Relaxed crystal structures

Ca2Pd3Si (R-3m), relaxed in r2SCAN:
{"group": "R-3m", "cell": {"a": 5.595, "c": 12.068}, "sites": [["Ca", "6c", 0, 0, 0.3713], ["Pd", "9d", 0.5, 0, 0.5], ["Si", "3a", 0, 0, 0]]}

Co3Sn2Si (P6/mmm), relaxed in r2SCAN:
{"group": "P6/mmm", "cell": {"a": 4.981, "c": 4.304}, "sites": [["Co", "3f", 0.5, 0, 0], ["Sn", "2d", "1/3", "2/3", 0.5], ["Si", "1a", 0, 0, 0]]}

Sc2Co3Si (R-3m), relaxed in PBE:
{"group": "R-3m", "cell": {"a": 5.025, "c": 11.216}, "sites": [["Sc", "6c", 0, 0, 0.3739], ["Co", "9d", 0.5, 0, 0.5], ["Si", "3a", 0, 0, 0]]}

Zr2SiSb3 (P-4m2), relaxed in PBE:
{"group": "P-4m2", "cell": {"a": 3.924, "c": 8.703}, "sites": [["Si", "1a", 0, 0, 0], ["Sb", "1b", 0.5, 0.5, 0], ["Zr", "2g", 0, 0.5, 0.2535], ["Sb", "2g", 0, 0.5, 0.6126]]}

Zr2SiAs3 (P-4m2), relaxed in PBE:
{"group": "P-4m2", "cell": {"a": 3.678, "c": 8.285}, "sites": [["Si", "1a", 0, 0, 0], ["As", "1b", 0.5, 0.5, 0], ["Zr", "2g", 0, 0.5, 0.2636], ["As", "2g", 0, 0.5, 0.6146]]}

Ti2SiAs3 (P-4m2), relaxed in PBE:
{"group": "P-4m2", "cell": {"a": 3.539, "c": 7.836}, "sites": [["Si", "1a", 0, 0, 0], ["As", "1b", 0.5, 0.5, 0], ["Ti", "2g", 0, 0.5, 0.2601], ["As", "2g", 0, 0.5, 0.6123]]}

Th2SiAs3 (P-4m2), relaxed in r2SCAN:
{"group": "P-4m2", "cell": {"a": 4.106, "c": 8.526}, "sites": [["Si", "1a", 0, 0, 0], ["As", "1b", 0.5, 0.5, 0], ["Th", "2g", 0, 0.5, 0.2837], ["As", "2g", 0, 0.5, 0.6426]]}
